Relaxed structures from a DFT study of Co on Si's site at the Frank partial of interstitial type in Si (Fd-3m)

They can include metastable forms and reference structures, such as a clean host or a free molecule. Learned potentials proposed many of the starting structures, and made any amorphous part.

The defect in the dipole's cell (CoSi623, net moment 1 μB), relaxed in r2SCAN:
624
Lattice="20.0514 -20.3168 -0.0005 20.2121 20.3168 -0.0013 0 0 15.3992" pbc="T T T"
Si 25.357 -12.389 0.026
Si 18.649 -9.76 0.015
Si 14.135 -6.779 0.038
Si 25.557 6.786 0.038
Si 18.796 9.02 0.039
Si 21.043 9.772 0.017
Si 14.337 12.403 0.021
Si 25.37 -10.046 0.071
Si 27.656 -9.517 0.11
Si 20.897 -9.012 0.053
Si 27.654 -7.135 0.124
Si 20.921 -6.661 0.086
Si 29.918 -6.552 0.134
Si 23.2 -5.972 0.107
Si 16.369 -5.91 0.067
Si 23.243 -3.596 0.144
Si 16.384 -3.53 0.118
Si 11.803 -2.817 0.117
Si 18.661 -2.745 0.132
Si 21.033 2.747 0.129
Si 27.893 2.825 0.117
Si 23.31 3.53 0.117
Si 16.45 3.599 0.142
Si 23.323 5.911 0.065
Si 16.493 5.977 0.102
Si 9.776 6.562 0.136
Si 18.771 6.668 0.08
Si 12.041 7.143 0.122
Si 12.041 9.527 0.108
Si 14.324 10.059 0.061
Si 29.936 -4.155 0.177
Si 25.529 -2.886 0.17
Si 18.709 -0.373 0.195
Si 20.984 0.374 0.194
Si 14.166 2.885 0.17
Si 9.757 4.165 0.179
Si 25.518 -0.464 0.281
Si 14.178 0.458 0.281
Si 11.915 -0.302 0.424
Si 27.778 0.306 0.425
Si 8.3 -1.339 1.471
Si 31.39 1.352 1.469
Si 6.012 -1.134 1.596
Si 33.677 1.149 1.593
Si 19.749 -19.137 1.75
Si 35.848 -1.941 1.736
Si 33.737 -1.113 1.651
Si 5.953 1.128 1.655
Si 3.844 1.96 1.738
Si 37.813 1.984 1.728
Si 22.089 18.354 1.73
Si 19.943 19.167 1.748
Si 17.559 -15.992 1.831
Si 6.385 -4.767 1.837
Si 8.504 -3.635 1.836
Si 31.186 3.647 1.835
Si 33.304 4.781 1.835
Si 22.131 16.012 1.833
Si 24.115 -16.057 1.872
Si 19.753 -15.198 1.851
Si 13.075 -13.21 1.861
Si 26.44 -13.248 1.95
Si 19.75 -12.868 1.894
Si 15.258 -12.235 1.881
Si 21.985 -12.141 1.926
Si 15.269 -9.878 1.919
Si 10.797 -9.578 1.877
Si 10.854 -7.199 1.883
Si 33.331 -4.728 1.896
Si 35.627 -4.241 1.867
Si 6.36 4.743 1.901
Si 28.832 7.209 1.881
Si 22.192 9.031 1.944
Si 28.877 9.588 1.881
Si 24.42 9.889 1.92
Si 17.705 12.157 1.918
Si 24.429 12.247 1.883
Si 19.939 12.887 1.895
Si 26.612 13.224 1.862
Si 13.253 13.263 1.945
Si 19.936 15.219 1.851
Si 28.739 -10.437 2.038
Si 22 -9.807 1.984
Si 24.279 -9.182 1.999
Si 17.498 -9.025 1.96
Si 31.001 -7.489 2.043
Si 24.305 -6.819 2.03
Si 17.519 -6.667 1.993
Si 12.977 -6.037 1.967
Si 19.78 -5.889 2.016
Si 12.968 -3.602 2.034
Si 24.464 2.746 2.049
Si 26.724 3.607 2.032
Si 19.912 5.891 2.008
Si 26.712 6.044 1.966
Si 13.108 6.205 2.049
Si 22.174 6.668 1.987
Si 15.387 6.826 2.023
Si 8.693 7.5 2.046
Si 15.41 9.191 1.987
Si 17.684 9.82 1.961
Si 10.955 10.448 2.035
Si 26.586 -6.2 2.053
Si 26.623 -3.792 2.086
Si 19.812 -3.526 2.055
Si 28.901 -3.147 2.137
Si 15.232 -2.757 2.056
Si 22.099 -2.792 2.073
Si 22.123 -0.415 2.127
Si 17.57 0.413 2.128
Si 17.593 2.792 2.07
Si 10.792 3.154 2.137
Si 19.88 3.526 2.051
Si 13.071 3.796 2.084
Si 15.306 -0.356 2.182
Si 24.388 0.35 2.178
Si 28.814 -0.708 2.424
Si 10.879 0.715 2.425
Si 8.827 -0.07 3.334
Si 30.865 0.081 3.332
Si 5.034 -1.922 3.543
Si 34.653 1.94 3.54
Si 32.538 -1.583 3.572
Si 2.88 -1.151 3.646
Si 36.809 1.177 3.644
Si 7.155 1.597 3.574
Si 20.757 -18.324 3.681
Si 36.846 -1.137 3.66
Si 2.842 1.164 3.663
Si 18.931 18.36 3.676
Si 20.825 -15.977 3.781
Si 23.046 -15.255 3.8
Si 16.461 -15.227 3.761
Si 16.422 -12.906 3.805
Si 23.075 -12.942 3.849
Si 18.636 -12.099 3.822
Si 11.933 -10.239 3.804
Si 14.086 -9.171 3.83
Si 9.705 -6.543 3.799
Si 5.181 -4.213 3.753
Si 9.726 -4.152 3.785
Si 32.248 -3.869 3.818
Si 7.445 3.883 3.821
Si 29.961 4.162 3.783
Si 34.506 4.229 3.751
Si 29.978 6.552 3.796
Si 32.11 7.714 3.786
Si 25.575 9.179 3.849
Si 27.735 10.248 3.81
Si 21.05 12.113 3.824
Si 27.782 12.613 3.792
Si 23.262 12.922 3.805
Si 16.615 12.962 3.841
Si 23.226 15.244 3.763
Si 16.645 15.276 3.795
Si 18.861 16.017 3.772
Si 25.356 -12.387 3.876
Si 25.369 -10.045 3.921
Si 18.636 -9.766 3.91
Si 20.886 -9.017 3.922
Si 14.13 -6.782 3.89
Si 20.918 -6.667 3.941
Si 16.375 -5.937 3.934
Si 23.323 5.91 3.915
Si 18.771 6.669 3.929
Si 25.557 6.786 3.889
Si 18.797 9.02 3.889
Si 21.045 9.772 3.866
Si 14.323 10.058 3.909
Si 14.337 12.402 3.871
Si 27.656 -9.517 3.96
Si 27.654 -7.135 3.973
Si 29.918 -6.553 3.983
Si 23.197 -5.975 3.959
Si 29.936 -4.155 4.027
Si 23.241 -3.599 3.995
Si 16.387 -3.546 3.98
Si 25.527 -2.888 4.02
Si 11.799 -2.817 3.968
Si 18.66 -2.753 3.987
Si 18.709 -0.378 4.046
Si 20.983 0.371 4.045
Si 21.032 2.745 3.98
Si 27.891 2.823 3.967
Si 14.164 2.889 4.019
Si 23.31 3.528 3.968
Si 16.45 3.6 3.992
Si 9.758 4.165 4.028
Si 16.493 5.978 3.951
Si 9.777 6.562 3.985
Si 12.041 7.143 3.971
Si 12.039 9.526 3.955
Si 25.517 -0.465 4.13
Si 14.175 0.466 4.13
Si 11.914 -0.3 4.275
Si 27.777 0.305 4.274
Si 8.3 -1.339 5.321
Si 31.39 1.35 5.319
Si 6.013 -1.134 5.446
Si 33.678 1.152 5.445
Si 33.738 -1.11 5.503
Si 5.955 1.128 5.504
Si 19.749 -19.138 5.598
Si 35.847 -1.94 5.586
Si 3.846 1.961 5.588
Si 37.815 1.99 5.579
Si 22.089 18.354 5.58
Si 19.943 19.166 5.597
Si 24.118 -16.056 5.721
Si 17.56 -15.983 5.682
Si 19.745 -15.169 5.715
Si 13.064 -13.216 5.709
Si 15.24 -12.239 5.728
Si 10.799 -9.578 5.734
Si 10.852 -7.199 5.734
Si 6.385 -4.766 5.687
Si 33.332 -4.728 5.746
Si 35.627 -4.241 5.717
Si 8.504 -3.635 5.687
Si 31.183 3.645 5.685
Si 6.363 4.743 5.749
Si 33.299 4.778 5.684
Si 28.833 7.209 5.732
Si 28.879 9.588 5.735
Si 24.429 12.247 5.734
Si 19.939 12.887 5.745
Si 26.612 13.224 5.712
Si 19.937 15.219 5.701
Si 22.131 16.012 5.682
Si 26.443 -13.248 5.799
Si 19.74 -12.821 5.762
Si 21.986 -12.131 5.777
Si 15.221 -9.886 5.753
Si 12.974 -6.037 5.818
Si 26.712 6.044 5.817
Si 22.174 6.668 5.837
Si 22.192 9.031 5.794
Si 15.409 9.191 5.836
Si 17.684 9.82 5.811
Si 24.419 9.889 5.772
Si 17.705 12.156 5.768
Si 13.253 13.262 5.795
Si 28.743 -10.437 5.885
Si 21.994 -9.801 5.852
Si 24.28 -9.181 5.851
Si 17.452 -9.113 5.887
Si 31.001 -7.489 5.893
Si 24.307 -6.82 5.88
Si 17.527 -6.717 5.87
Si 26.588 -6.201 5.902
Si 19.778 -5.911 5.876
Si 26.623 -3.793 5.935
Si 12.966 -3.601 5.883
Si 19.81 -3.541 5.908
Si 22.096 -2.798 5.924
Si 15.228 -2.746 5.901
Si 24.463 2.745 5.9
Si 17.593 2.793 5.919
Si 19.88 3.527 5.9
Si 26.723 3.606 5.883
Si 13.07 3.798 5.934
Si 19.912 5.891 5.857
Si 13.107 6.207 5.899
Si 15.387 6.826 5.873
Si 8.695 7.499 5.895
Si 10.957 10.448 5.883
Si 28.901 -3.147 5.987
Si 22.121 -0.419 5.977
Si 15.304 -0.349 6.027
Si 24.387 0.347 6.028
Si 17.569 0.415 5.977
Si 10.792 3.156 5.987
Si 28.814 -0.708 6.274
Si 10.878 0.716 6.275
Si 8.827 -0.069 7.184
Si 30.864 0.08 7.182
Si 5.035 -1.923 7.393
Si 32.538 -1.584 7.422
Si 7.155 1.598 7.424
Si 34.656 1.95 7.389
Si 20.759 -18.328 7.526
Si 2.88 -1.151 7.495
Si 36.846 -1.135 7.509
Si 2.844 1.164 7.512
Si 36.81 1.18 7.492
Si 18.931 18.361 7.526
Si 20.83 -15.982 7.621
Si 23.049 -15.254 7.648
Si 16.469 -15.206 7.609
Si 16.433 -12.874 7.645
Si 9.705 -6.543 7.649
Si 5.181 -4.213 7.603
Si 9.726 -4.152 7.635
Si 29.961 4.163 7.634
Si 34.512 4.242 7.599
Si 29.98 6.554 7.648
Si 32.113 7.716 7.64
Si 27.781 12.613 7.642
Si 23.225 15.244 7.613
Si 16.645 15.276 7.645
Si 18.861 16.018 7.622
Si 23.079 -12.941 7.696
Si 25.36 -12.388 7.725
Si 18.605 -11.93 7.662
Si 11.941 -10.237 7.662
Co 18.692 -9.705 7.659
Si 14.098 -9.172 7.695
Si 14.131 -6.781 7.739
Si 32.249 -3.869 7.667
Si 7.445 3.883 7.671
Si 25.557 6.786 7.739
Si 18.796 9.02 7.739
Si 25.575 9.179 7.7
Si 21.044 9.772 7.716
Si 27.735 10.248 7.662
Si 21.049 12.113 7.674
Si 14.337 12.402 7.72
Si 23.262 12.922 7.655
Si 16.615 12.962 7.69
Si 25.38 -10.045 7.767
Si 27.663 -9.517 7.807
Si 20.86 -9.056 7.814
Si 27.656 -7.134 7.823
Si 20.923 -6.691 7.793
Si 29.92 -6.552 7.833
Si 23.201 -5.981 7.808
Si 16.367 -5.91 7.766
Si 23.242 -3.602 7.844
Si 16.382 -3.529 7.818
Si 11.799 -2.816 7.818
Si 18.659 -2.748 7.832
Si 21.033 2.746 7.829
Si 27.891 2.824 7.818
Si 23.31 3.529 7.817
Si 16.45 3.601 7.841
Si 23.323 5.91 7.765
Si 16.493 5.978 7.801
Si 9.777 6.563 7.835
Si 18.771 6.669 7.779
Si 12.041 7.144 7.821
Si 12.039 9.527 7.805
Si 14.323 10.058 7.759
Si 29.937 -4.154 7.877
Si 25.528 -2.888 7.87
Si 18.709 -0.374 7.894
Si 20.983 0.373 7.894
Si 14.164 2.89 7.869
Si 9.758 4.165 7.878
Si 25.517 -0.465 7.98
Si 14.175 0.466 7.98
Si 11.914 -0.299 8.125
Si 27.777 0.305 8.124
Si 8.3 -1.339 9.171
Si 31.391 1.352 9.168
Si 6.013 -1.133 9.296
Si 33.738 -1.109 9.35
Si 33.679 1.154 9.291
Si 19.748 -19.136 9.445
Si 35.848 -1.94 9.434
Si 5.955 1.128 9.353
Si 3.846 1.962 9.437
Si 37.816 1.995 9.425
Si 22.088 18.355 9.429
Si 19.942 19.167 9.446
Si 17.561 -15.976 9.527
Si 19.745 -15.155 9.531
Si 17.564 -9.079 9.511
Si 6.384 -4.766 9.538
Si 8.503 -3.635 9.537
Si 31.187 3.648 9.534
Si 33.304 4.782 9.533
Si 22.13 16.013 9.532
Si 24.118 -16.056 9.569
Si 13.075 -13.21 9.56
Si 26.444 -13.248 9.648
Si 19.74 -12.803 9.564
Si 15.256 -12.232 9.576
Si 21.992 -12.13 9.622
Si 15.297 -9.879 9.589
Si 10.801 -9.577 9.587
Si 10.853 -7.198 9.584
Si 33.332 -4.728 9.596
Si 35.627 -4.241 9.566
Si 6.363 4.743 9.6
Si 28.834 7.209 9.583
Si 22.191 9.031 9.645
Si 28.88 9.589 9.587
Si 24.419 9.889 9.622
Si 17.705 12.156 9.618
Si 24.429 12.247 9.584
Si 19.939 12.887 9.595
Si 26.611 13.224 9.563
Si 13.253 13.263 9.645
Si 19.936 15.219 9.551
Si 28.744 -10.437 9.737
Si 22.055 -9.799 9.685
Si 24.321 -9.178 9.706
Si 31.002 -7.488 9.743
Si 24.315 -6.816 9.729
Si 17.542 -6.696 9.656
Si 12.976 -6.037 9.666
Si 19.788 -5.889 9.707
Si 12.966 -3.6 9.733
Si 15.228 -2.745 9.749
Si 24.465 2.746 9.749
Si 19.88 3.527 9.75
Si 26.724 3.607 9.733
Si 19.912 5.891 9.707
Si 26.713 6.045 9.668
Si 13.107 6.207 9.75
Si 22.174 6.668 9.687
Si 15.387 6.827 9.723
Si 8.696 7.5 9.745
Si 15.409 9.191 9.687
Si 17.684 9.82 9.661
Si 10.958 10.448 9.734
Si 26.593 -6.196 9.752
Si 26.627 -3.79 9.785
Si 19.814 -3.525 9.752
Si 28.904 -3.145 9.836
Si 22.101 -2.791 9.77
Si 22.124 -0.415 9.826
Si 17.569 0.416 9.826
Si 17.593 2.794 9.769
Si 10.791 3.156 9.838
Si 13.07 3.798 9.785
Si 15.304 -0.348 9.878
Si 24.389 0.35 9.877
Si 28.816 -0.706 10.124
Si 10.878 0.717 10.125
Si 8.826 -0.069 11.034
Si 30.866 0.083 11.031
Si 5.033 -1.921 11.243
Si 34.654 1.943 11.239
Si 32.539 -1.582 11.27
Si 2.879 -1.149 11.345
Si 36.811 1.18 11.338
Si 7.155 1.598 11.274
Si 20.757 -18.318 11.369
Si 36.846 -1.135 11.357
Si 2.841 1.167 11.36
Si 34.509 4.233 11.449
Si 18.931 18.361 11.375
Si 20.823 -15.969 11.457
Si 23.047 -15.255 11.496
Si 16.464 -15.221 11.46
Si 16.429 -12.9 11.497
Si 23.079 -12.944 11.543
Si 18.643 -12.092 11.519
Si 11.963 -10.236 11.502
Si 18.66 -9.756 11.517
Si 14.133 -9.171 11.53
Si 9.705 -6.542 11.499
Si 5.18 -4.211 11.453
Si 9.726 -4.152 11.485
Si 32.25 -3.868 11.517
Si 7.445 3.883 11.521
Si 29.964 4.164 11.483
Si 29.984 6.555 11.497
Si 32.119 7.717 11.489
Si 27.736 10.248 11.513
Si 21.049 12.113 11.524
Si 27.782 12.613 11.492
Si 23.261 12.922 11.505
Si 16.615 12.962 11.54
Si 23.225 15.245 11.463
Si 16.645 15.277 11.494
Si 18.861 16.018 11.471
Si 25.36 -12.388 11.575
Si 25.392 -10.046 11.626
Si 20.909 -9.011 11.594
Si 14.14 -6.782 11.581
Si 20.926 -6.661 11.633
Si 16.38 -5.931 11.599
Si 23.323 5.91 11.615
Si 18.771 6.669 11.629
Si 25.557 6.786 11.589
Si 18.796 9.02 11.588
Si 25.575 9.179 11.55
Si 21.043 9.772 11.566
Si 14.323 10.058 11.61
Si 14.337 12.402 11.571
Si 27.672 -9.517 11.664
Si 27.658 -7.134 11.674
Si 29.921 -6.551 11.684
Si 23.204 -5.971 11.655
Si 29.938 -4.153 11.727
Si 23.245 -3.595 11.693
Si 16.389 -3.541 11.657
Si 25.531 -2.885 11.719
Si 11.8 -2.816 11.668
Si 18.662 -2.746 11.679
Si 18.709 -0.373 11.743
Si 20.984 0.373 11.743
Si 21.033 2.746 11.679
Si 27.893 2.825 11.667
Si 14.164 2.89 11.719
Si 23.31 3.529 11.667
Si 16.45 3.601 11.691
Si 9.758 4.165 11.729
Si 16.493 5.978 11.651
Si 9.777 6.563 11.685
Si 12.041 7.143 11.672
Si 12.039 9.526 11.656
Si 25.519 -0.463 11.83
Si 14.175 0.467 11.83
Si 11.914 -0.299 11.975
Si 27.779 0.306 11.974
Si 8.3 -1.338 13.021
Si 31.391 1.353 13.018
Si 6.013 -1.134 13.146
Si 33.678 1.15 13.142
Si 33.738 -1.111 13.201
Si 5.953 1.128 13.203
Si 19.75 -19.133 13.291
Si 35.848 -1.94 13.283
Si 3.844 1.96 13.287
Si 37.813 1.986 13.277
Si 22.089 18.355 13.279
Si 19.944 19.17 13.293
Si 24.115 -16.057 13.419
Si 17.56 -15.989 13.379
Si 19.754 -15.195 13.399
Si 13.078 -13.208 13.41
Si 19.753 -12.865 13.442
Si 15.263 -12.233 13.428
Si 10.815 -9.577 13.43
Si 10.858 -7.199 13.431
Si 6.384 -4.766 13.387
Si 33.332 -4.727 13.445
Si 35.627 -4.24 13.416
Si 8.503 -3.634 13.387
Si 31.188 3.649 13.384
Si 6.361 4.743 13.449
Si 33.305 4.783 13.384
Si 28.836 7.21 13.432
Si 28.888 9.59 13.432
Si 24.428 12.247 13.433
Si 19.938 12.887 13.445
Si 26.611 13.225 13.412
Si 19.936 15.219 13.401
Si 22.13 16.012 13.382
Si 26.442 -13.249 13.499
Si 21.988 -12.14 13.471
Si 15.278 -9.877 13.459
Si 22.011 -9.806 13.523
Si 24.288 -9.18 13.545
Si 17.507 -9.022 13.472
Si 17.523 -6.664 13.533
Si 12.982 -6.04 13.513
Si 26.714 6.045 13.517
Si 22.173 6.668 13.536
Si 22.19 9.031 13.494
Si 15.409 9.191 13.537
Si 17.684 9.82 13.511
Si 24.417 9.889 13.471
Si 17.705 12.157 13.468
Si 13.253 13.263 13.495
Si 28.747 -10.438 13.591
Si 31.002 -7.488 13.594
Si 24.309 -6.817 13.578
Si 26.589 -6.199 13.602
Si 19.784 -5.886 13.56
Si 26.624 -3.791 13.635
Si 12.97 -3.603 13.58
Si 19.813 -3.523 13.602
Si 15.233 -2.754 13.594
Si 22.101 -2.79 13.621
Si 24.465 2.747 13.599
Si 17.593 2.793 13.619
Si 19.88 3.526 13.6
Si 26.725 3.608 13.582
Si 13.071 3.796 13.636
Si 19.912 5.891 13.557
Si 13.108 6.206 13.6
Si 15.387 6.826 13.573
Si 8.695 7.499 13.596
Si 10.96 10.448 13.587
Si 28.902 -3.146 13.687
Si 15.306 -0.354 13.724
Si 22.124 -0.413 13.676
Si 17.57 0.415 13.675
Si 24.39 0.351 13.727
Si 10.791 3.155 13.688
Si 28.815 -0.707 13.974
Si 10.878 0.716 13.975
Si 8.826 -0.068 14.884
Si 30.865 0.082 14.881
Si 5.035 -1.924 15.092
Si 32.538 -1.584 15.12
Si 7.154 1.598 15.123
Si 34.654 1.942 15.09
Si 20.76 -18.336 15.225
Si 2.881 -1.154 15.195
Si 36.845 -1.138 15.208
Si 2.845 1.159 15.211
Si 36.809 1.174 15.191
Si 18.933 18.364 15.225
Si 20.831 -15.994 15.32
Si 23.047 -15.257 15.348
Si 16.464 -15.226 15.311
Si 9.708 -6.543 15.347
Si 5.181 -4.214 15.303
Si 9.728 -4.152 15.334
Si 29.963 4.164 15.332
Si 34.508 4.231 15.3
Si 29.983 6.555 15.346
Si 32.118 7.716 15.338
Si 27.783 12.614 15.34
Si 23.225 15.245 15.313
Si 16.646 15.278 15.344
Si 18.862 16.02 15.321
Si 16.427 -12.905 15.352
Si 23.076 -12.944 15.396
Si 18.64 -12.097 15.372
Si 11.955 -10.236 15.358
Si 14.119 -9.17 15.391
Si 32.248 -3.869 15.367
Si 7.443 3.883 15.371
Si 25.576 9.179 15.396
Si 27.736 10.249 15.357
Si 21.049 12.113 15.373
Si 23.261 12.922 15.355
Si 16.616 12.963 15.39
